Relaxed structures from a DFT study of SiMe3(OMe) adsorbed on bare CoSi2(111), ending in a Si-Co-Si trilayer

They can include metastable forms and reference structures, such as a clean host or a free molecule. Learned potentials proposed many of the starting structures, and made any amorphous part.

A slab (C4Co27H12OSi55), relaxed in r2SCAN+rVV10 with the first 27 atoms held:
99
Lattice="11.2586 0 0 -5.6293 9.7502 0 0 0 29" pbc="T T F"
Si 0 0 5
Si 3.753 0 5
Si 7.506 0 5
Si -1.876 3.25 5
Si 1.876 3.25 5
Si 5.629 3.25 5
Si -3.753 6.5 5
Si 0 6.5 5
Si 3.753 6.5 5
Co 0 2.167 5.766
Co 3.753 2.167 5.766
Co 7.506 2.167 5.766
Co -1.876 5.417 5.766
Co 1.876 5.417 5.766
Co 5.629 5.417 5.766
Co -3.753 8.667 5.766
Co 0 8.667 5.766
Co 3.753 8.667 5.766
Si 1.876 1.083 6.532
Si 5.629 1.083 6.532
Si 9.382 1.083 6.532
Si 0 4.333 6.532
Si 3.753 4.333 6.532
Si 7.506 4.333 6.532
Si -1.876 7.583 6.532
Si 1.876 7.583 6.532
Si 5.629 7.583 6.532
Si 0.009 2.166 8.035
Si 3.749 2.169 8.042
Si 7.517 2.17 8.043
Si -1.871 5.405 8.043
Si 1.879 5.404 8.042
Si 5.634 5.412 8.041
Si -3.755 8.668 8.042
Si 3.766 8.666 8.044
Si 0.004 8.663 8.053
Co 1.876 1.085 8.84
Co 5.633 1.085 8.842
Co 9.396 1.085 8.832
Co 0.006 4.323 8.842
Co 3.755 4.33 8.846
Co 7.512 4.33 8.846
Co -1.874 7.579 8.845
Co 1.884 7.577 8.843
Co 5.635 7.578 8.844
Si 7.514 -0.001 9.584
Si -1.869 3.247 9.639
Si 1.88 3.246 9.645
Si 5.632 3.254 9.63
Si 0.004 6.494 9.601
Si 3.763 6.493 9.634
Si 7.508 6.494 9.636
Si -5.623 9.748 9.633
Si -1.874 9.748 9.602
Si 1.884 1.082 11.131
Si 5.633 1.087 11.149
Si 9.399 1.083 11.122
Si 0.012 4.32 11.134
Si 3.758 4.327 11.14
Si 7.515 4.33 11.135
Si 1.888 7.567 11.15
Si 5.644 7.571 11.134
Si -1.87 7.575 11.151
Co 0.006 0.003 11.928
Co -1.861 3.236 11.937
Co 1.879 3.243 11.946
Co 5.634 3.251 11.925
Co -3.744 6.494 11.935
Co 0.005 6.508 11.887
Co 3.762 6.49 11.932
Co -1.855 9.736 11.89
Co 1.878 9.743 11.869
Si 7.511 2.164 12.537
Si 3.763 8.659 12.515
Si 0.006 2.16 12.604
Si 3.753 2.156 12.565
Si -1.868 5.397 12.553
Si 1.874 5.416 12.579
Si 5.637 5.414 12.598
Si -3.757 8.673 12.556
Si 0.041 8.679 12.656
H -1.791 7.566 14.222
O -0.031 8.602 14.598
H 8.55 0.548 14.868
H 5.759 2.004 15.028
C -1.235 7.921 15.083
H 3.012 8.611 15.39
H -1.85 8.629 15.638
C 2.597 9.592 15.631
H -0.933 7.079 15.7
C 5.571 1.422 15.933
Si 0.766 9.517 15.869
H 4.489 1.339 16.056
H 8.654 0.156 16.589
H 5.962 1.991 16.782
H 0.844 7.529 17.36
C 0.467 8.552 17.436
H -0.575 8.513 17.753
H 1.034 9.045 18.231

A slab (C4Co27H12OSi55), relaxed in r2SCAN+rVV10 with the first 27 atoms held:
99
Lattice="11.2586 0 0 -5.6293 9.7502 0 0 0 29" pbc="T T F"
Si 0 0 5
Si 3.753 0 5
Si 7.506 0 5
Si -1.876 3.25 5
Si 1.876 3.25 5
Si 5.629 3.25 5
Si -3.753 6.5 5
Si 0 6.5 5
Si 3.753 6.5 5
Co 0 2.167 5.766
Co 3.753 2.167 5.766
Co 7.506 2.167 5.766
Co -1.876 5.417 5.766
Co 1.876 5.417 5.766
Co 5.629 5.417 5.766
Co -3.753 8.667 5.766
Co 0 8.667 5.766
Co 3.753 8.667 5.766
Si 1.876 1.083 6.532
Si 5.629 1.083 6.532
Si 9.382 1.083 6.532
Si 0 4.333 6.532
Si 3.753 4.333 6.532
Si 7.506 4.333 6.532
Si -1.876 7.583 6.532
Si 1.876 7.583 6.532
Si 5.629 7.583 6.532
Si 0.009 2.166 8.035
Si 3.749 2.167 8.041
Si 7.517 2.17 8.044
Si -1.871 5.405 8.042
Si 1.881 5.404 8.043
Si 5.633 5.413 8.041
Si -3.754 8.668 8.043
Si 3.766 8.666 8.043
Si 0.004 8.663 8.053
Co 1.876 1.084 8.841
Co 5.633 1.085 8.842
Co 9.396 1.086 8.833
Co 0.007 4.323 8.841
Co 3.756 4.327 8.846
Co 7.51 4.332 8.845
Co -1.874 7.578 8.845
Co 1.885 7.577 8.843
Co 5.635 7.58 8.845
Si 7.514 0 9.583
Si -1.87 3.247 9.634
Si 1.881 3.245 9.645
Si 5.634 3.253 9.634
Si -3.751 6.495 9.636
Si 0.005 6.494 9.603
Si 3.764 6.491 9.63
Si -5.623 9.748 9.637
Si -1.874 9.748 9.6
Si 1.883 1.082 11.133
Si 5.633 1.082 11.149
Si 9.401 1.081 11.122
Si 0.013 4.322 11.133
Si 3.762 4.322 11.14
Si 7.514 4.334 11.133
Si 5.642 7.574 11.136
Si -1.869 7.574 11.151
Si 1.893 7.565 11.15
Co 0.005 0.004 11.935
Co -1.862 3.238 11.93
Co 1.881 3.239 11.945
Co 5.635 3.247 11.932
Co -3.744 6.495 11.935
Co 0.008 6.51 11.892
Co 3.766 6.487 11.924
Co -1.857 9.735 11.888
Co 1.881 9.739 11.868
Si 7.512 2.167 12.516
Si 3.761 8.66 12.535
Si 0.005 2.164 12.604
Si 3.757 2.153 12.579
Si -1.866 5.399 12.558
Si 1.875 5.41 12.564
Si 5.638 5.413 12.598
Si -3.758 8.673 12.553
Si 0.038 8.684 12.657
H -1.842 7.659 14.227
O -0.06 8.658 14.601
H 8.517 0.611 14.866
H 2.753 7.212 15.013
C -1.252 7.957 15.087
H 7.103 1.531 15.395
C 7.746 0.68 15.631
H -0.947 7.068 15.637
H -1.826 8.638 15.709
C 2.158 7.339 15.92
Si 1.138 8.881 15.867
H 1.544 6.443 16.042
H 8.235 0.891 16.589
H 2.848 7.388 16.767
H 5.095 0.183 17.38
C 0.163 9.095 17.443
H -0.39 8.209 17.757
H 0.88 9.331 18.234

A slab (C4Co27H12OSi55), relaxed in r2SCAN+rVV10 with the first 27 atoms held:
99
Lattice="11.2586 0 0 -5.6293 9.7502 0 0 0 29" pbc="T T F"
Si 0 0 5
Si 3.753 0 5
Si 7.506 0 5
Si -1.876 3.25 5
Si 1.876 3.25 5
Si 5.629 3.25 5
Si -3.753 6.5 5
Si 0 6.5 5
Si 3.753 6.5 5
Co 0 2.167 5.766
Co 3.753 2.167 5.766
Co 7.506 2.167 5.766
Co -1.876 5.417 5.766
Co 1.876 5.417 5.766
Co 5.629 5.417 5.766
Co -3.753 8.667 5.766
Co 0 8.667 5.766
Co 3.753 8.667 5.766
Si 1.876 1.083 6.532
Si 5.629 1.083 6.532
Si 9.382 1.083 6.532
Si 0 4.333 6.532
Si 3.753 4.333 6.532
Si 7.506 4.333 6.532
Si -1.876 7.583 6.532
Si 1.876 7.583 6.532
Si 5.629 7.583 6.532
Si 3.766 2.166 8.044
Si 7.503 2.169 8.042
Si -1.881 5.419 8.042
Si 1.888 5.42 8.043
Si 5.638 5.417 8.035
Si -3.751 8.655 8.041
Si 0.004 8.663 8.041
Si 3.758 8.656 8.043
Si 0.004 2.163 8.053
Co 1.884 1.077 8.844
Co 5.635 1.078 8.845
Co 9.384 1.079 8.845
Co 0.003 4.335 8.842
Co 3.767 4.336 8.833
Co 7.505 4.336 8.84
Co -1.875 7.581 8.846
Co 1.882 7.581 8.845
Co 5.635 7.574 8.842
Si -1.874 3.249 9.601
Si 1.885 3.25 9.583
Si 5.635 3.248 9.633
Si -3.75 6.497 9.645
Si 0.003 6.505 9.629
Si 3.76 6.498 9.638
Si -5.626 9.745 9.602
Si -1.867 9.744 9.635
Si 1.878 9.745 9.636
Si 5.643 1.072 11.134
Si 0.003 4.338 11.149
Si 3.77 4.335 11.122
Si 7.512 4.334 11.131
Si -1.872 7.579 11.14
Si 1.885 7.582 11.135
Si 5.641 7.573 11.134
Si 1.888 1.069 11.15
Si 9.387 1.077 11.151
Co 0.005 0.01 11.89
Co -1.856 3.237 11.889
Co 1.878 3.245 11.868
Co 5.635 3.254 11.928
Co 0.004 6.502 11.923
Co 3.768 6.488 11.937
Co 7.507 6.495 11.945
Co -1.868 9.741 11.933
Co 1.885 9.745 11.935
Si 3.762 2.161 12.516
Si 1.881 5.417 12.534
Si 7.501 2.175 12.556
Si -1.878 5.408 12.563
Si 5.635 5.412 12.604
Si 3.761 8.649 12.554
Si -3.757 8.667 12.58
Si 0.007 8.665 12.598
Si 0.039 2.182 12.657
H 9.469 1.065 14.225
O -0.037 2.114 14.6
H 2.912 3.815 14.867
H 0.12 5.275 15.01
C 10.018 1.434 15.085
H 3.001 2.131 15.398
H 9.396 2.146 15.628
C 2.585 3.114 15.632
H 10.318 0.601 15.716
Si 0.754 3.042 15.866
C -0.071 4.696 15.916
H -1.154 4.612 16.032
H 3.011 3.433 16.59
H 0.313 5.269 16.765
H 0.825 1.07 17.383
C 0.448 2.094 17.443
H -0.596 2.06 17.755
H 1.01 2.597 18.234

A slab (C4Co27H12OSi55), relaxed in r2SCAN+rVV10 with the first 27 atoms held:
99
Lattice="11.2586 0 0 -5.6293 9.7502 0 0 0 29" pbc="T T F"
Si 0 0 5
Si 3.753 0 5
Si 7.506 0 5
Si -1.876 3.25 5
Si 1.876 3.25 5
Si 5.629 3.25 5
Si -3.753 6.5 5
Si 0 6.5 5
Si 3.753 6.5 5
Co 0 2.167 5.766
Co 3.753 2.167 5.766
Co 7.506 2.167 5.766
Co -1.876 5.417 5.766
Co 1.876 5.417 5.766
Co 5.629 5.417 5.766
Co -3.753 8.667 5.766
Co 0 8.667 5.766
Co 3.753 8.667 5.766
Si 1.876 1.083 6.532
Si 5.629 1.083 6.532
Si 9.382 1.083 6.532
Si 0 4.333 6.532
Si 3.753 4.333 6.532
Si 7.506 4.333 6.532
Si -1.876 7.583 6.532
Si 1.876 7.583 6.532
Si 5.629 7.583 6.532
Si -0.003 2.165 8.043
Si 3.765 2.165 8.043
Si 7.512 2.155 8.036
Si -1.872 5.41 8.043
Si 1.883 5.417 8.041
Si 5.633 5.411 8.042
Si 0.014 8.669 8.042
Si 3.749 8.668 8.039
Si -3.75 8.668 8.052
Co 1.881 1.082 8.842
Co 5.641 1.079 8.842
Co 9.384 1.077 8.843
Co 0.003 4.333 8.84
Co 3.761 4.333 8.842
Co 7.51 4.32 8.835
Co -1.868 7.584 8.846
Co 1.882 7.583 8.847
Co 5.629 7.585 8.845
Si 3.759 0.001 9.618
Si -1.872 3.241 9.63
Si 5.635 3.242 9.635
Si 1.881 3.251 9.613
Si -3.75 6.496 9.569
Si 0.011 6.498 9.633
Si 3.753 6.498 9.635
Si -5.623 9.749 9.627
Si 1.883 9.748 9.65
Si 1.887 1.084 11.143
Si 5.644 1.072 11.134
Si 9.391 1.066 11.134
Si 0.012 4.333 11.128
Si 3.762 4.331 11.131
Si 7.515 4.314 11.126
Si 1.888 7.583 11.14
Si -1.86 7.589 11.156
Si 5.63 7.587 11.153
Co -3.745 6.505 11.848
Co 5.646 3.237 11.933
Co 9.383 3.236 11.925
Co 1.884 3.254 11.901
Co 0.012 6.501 11.929
Co 3.757 6.502 11.933
Co -5.597 9.739 11.93
Co -1.885 9.746 11.917
Co 1.887 9.749 11.953
Si -0.002 2.167 12.535
Si 3.763 2.17 12.544
Si -1.86 5.403 12.518
Si 5.624 5.404 12.52
Si 7.513 2.159 12.603
Si 1.881 5.411 12.589
Si 0.004 8.668 12.577
Si 3.766 8.672 12.599
Si -3.736 8.655 12.695
H 7.469 6.402 14.395
H 1.899 1.951 14.671
O -3.681 8.44 14.705
H 4.643 0.498 15.172
C -3.716 7.083 15.239
H 0.475 1.362 15.539
C 1.561 1.468 15.588
H -2.792 6.88 15.785
H 6.673 6.975 15.883
Si -3.251 9.605 15.934
H -0.941 8.704 16.018
C -1.401 9.695 16.016
H 1.797 2.144 16.417
H 4.527 0.452 16.938
H -5.018 8.772 17.478
C -3.944 8.959 17.542
H -3.457 8.057 17.911
H -3.798 9.741 18.292

A slab (C4Co27H12OSi55), relaxed in rev-vdW-DF2 with the first 27 atoms held:
99
Lattice="11.3464 0 0 -5.6732 9.8263 0 0 0 29.2262" pbc="T T F"
Si 0 0 5.039
Si 3.782 0 5.039
Si 7.564 0 5.039
Si -1.891 3.275 5.039
Si 1.891 3.275 5.039
Si 5.673 3.275 5.039
Si -3.782 6.551 5.039
Si 0 6.551 5.039
Si 3.782 6.551 5.039
Co 0 2.184 5.811
Co 3.782 2.184 5.811
Co 7.565 2.184 5.811
Co -1.891 5.459 5.811
Co 1.891 5.459 5.811
Co 5.673 5.459 5.811
Co -3.782 8.735 5.811
Co 0 8.735 5.811
Co 3.782 8.735 5.811
Si 1.891 1.091 6.583
Si 5.673 1.091 6.583
Si 9.455 1.091 6.583
Si 0 4.367 6.583
Si 3.782 4.367 6.583
Si 7.564 4.367 6.583
Si -1.891 7.642 6.583
Si 1.891 7.642 6.583
Si 5.673 7.642 6.583
Si 0.008 2.182 8.098
Si 3.779 2.182 8.102
Si 7.573 2.185 8.105
Si -1.886 5.449 8.104
Si 1.894 5.447 8.104
Si 5.676 5.456 8.104
Si -3.783 8.736 8.104
Si 0.003 8.732 8.116
Si 3.792 8.735 8.104
Co 1.892 1.092 8.916
Co 5.676 1.093 8.912
Co 9.466 1.093 8.907
Co 0.006 4.358 8.916
Co 3.784 4.361 8.917
Co 7.569 4.365 8.917
Co -1.889 7.637 8.913
Co 1.898 7.637 8.912
Co 5.678 7.641 8.917
Si 0.005 0 9.726
Si -1.885 3.272 9.724
Si 1.894 3.27 9.734
Si 5.677 3.277 9.722
Si 0.004 6.547 9.7
Si 3.791 6.543 9.717
Si 7.565 6.546 9.723
Si -1.887 9.822 9.701
Si 1.897 9.825 9.688
Si 1.903 1.087 11.23
Si 5.677 1.092 11.234
Si 9.466 1.086 11.219
Si 0.012 4.362 11.23
Si 3.789 4.357 11.232
Si 7.571 4.366 11.228
Si -1.887 7.633 11.235
Si 1.906 7.628 11.234
Si 5.683 7.635 11.23
Co 0.004 0.005 12.039
Co -1.878 3.264 12.036
Co 5.676 3.274 12.035
Co -3.776 6.545 12.036
Co 3.794 6.539 12.027
Co 0.006 6.569 12.01
Co -1.865 9.806 12.012
Co 1.888 9.812 11.996
Co 1.896 3.264 12.05
Si 0.004 2.181 12.736
Si 3.788 2.168 12.722
Si 7.566 2.184 12.667
Si -1.882 5.445 12.7
Si 1.887 5.455 12.705
Si 5.679 5.456 12.737
Si -3.787 8.74 12.695
Si 3.787 8.728 12.683
Si 0.034 8.75 12.809
H -1.9 7.763 14.413
O -0.095 8.699 14.855
H 8.49 0.586 15.047
H 2.744 7.274 15.154
C -1.282 7.966 15.294
H 7.064 1.495 15.605
C 7.737 0.657 15.841
H -0.987 7.011 15.753
H -1.849 8.588 15.998
C 2.189 7.378 16.099
Si 1.121 8.903 16.106
H 1.597 6.46 16.243
H 8.255 0.897 16.785
H 2.925 7.436 16.916
H 5.136 0.065 17.699
C 0.18 9.056 17.72
H -0.356 8.143 18.011
H 0.913 9.275 18.513

A slab (C4Co27H12OSi55), relaxed in vdW-DF2 with the first 27 atoms held:
99
Lattice="11.6053 0 0 -5.8027 10.0505 0 0 0 29.8932" pbc="T T F"
Si 0 0 5.154
Si 3.869 0 5.154
Si 7.737 0 5.154
Si -1.934 3.35 5.154
Si 1.934 3.35 5.154
Si 5.802 3.35 5.154
Si -3.869 6.7 5.154
Si 0 6.7 5.154
Si 3.869 6.7 5.154
Co 0 2.234 5.944
Co 3.869 2.234 5.944
Co 7.737 2.234 5.944
Co -1.934 5.584 5.944
Co 1.934 5.584 5.944
Co 5.802 5.584 5.944
Co -3.869 8.934 5.944
Co 0 8.934 5.944
Co 3.869 8.934 5.944
Si 1.934 1.116 6.733
Si 5.802 1.116 6.733
Si 9.671 1.116 6.733
Si 0 4.466 6.733
Si 3.869 4.466 6.733
Si 7.737 4.466 6.733
Si -1.934 7.817 6.733
Si 1.934 7.817 6.733
Si 5.802 7.817 6.733
Si 0.006 2.231 8.28
Si 3.872 2.23 8.28
Si 7.743 2.231 8.281
Si -1.928 5.578 8.281
Si 1.939 5.577 8.281
Si 5.807 5.58 8.282
Si -3.864 8.931 8.281
Si 0.005 8.93 8.284
Si 3.875 8.931 8.282
Co 1.939 1.115 9.126
Co 5.807 1.115 9.122
Co 9.678 1.115 9.123
Co 0.006 4.463 9.127
Co 3.872 4.462 9.126
Co 7.742 4.463 9.126
Co -1.93 7.812 9.123
Co 1.94 7.812 9.121
Co 5.808 7.814 9.126
Si -1.929 3.347 9.969
Si 1.939 3.346 9.974
Si 5.807 3.347 9.968
Si -3.864 6.697 9.968
Si 0.005 6.698 9.968
Si 3.873 6.696 9.965
Si -5.798 10.048 9.969
Si -1.929 10.046 9.964
Si 1.938 10.047 9.958
Si 1.946 1.11 11.502
Si 5.812 1.112 11.499
Si 9.683 1.109 11.499
Si 0.013 4.462 11.503
Si 3.879 4.458 11.502
Si 7.748 4.46 11.501
Si -1.925 7.808 11.5
Si 1.948 7.807 11.498
Si 5.814 7.809 11.502
Co -1.923 3.342 12.325
Co 1.944 3.342 12.332
Co 5.81 3.344 12.325
Co -3.86 6.692 12.324
Co 0.01 6.7 12.325
Co 3.878 6.692 12.32
Co -5.793 10.046 12.325
Co -1.922 10.041 12.32
Co 1.942 10.042 12.312
Si 7.74 2.231 13.042
Si -1.928 5.578 13.05
Si -3.865 8.931 13.048
Si 3.874 8.93 13.045
Si 0.004 2.23 13.059
Si 3.876 2.225 13.06
Si 1.936 5.58 13.054
Si 5.807 5.58 13.058
Si 0.008 8.937 13.064
H -2.165 8.117 15.59
H 8.015 0.56 15.735
H 2.539 7.517 15.764
H -1.018 6.876 16.14
O -0.328 8.869 16.144
C -1.384 7.894 16.318
C 7.655 0.534 16.766
C 2.177 7.489 16.796
H 6.959 1.368 16.9
H 1.677 6.527 16.946
Si 1.024 8.942 17.156
H -1.811 7.954 17.323
H 8.513 0.7 17.424
H 3.052 7.511 17.454
C 0.467 8.88 18.963
H 0.01 7.921 19.222
H -0.258 9.669 19.184
H 1.324 9.022 19.629
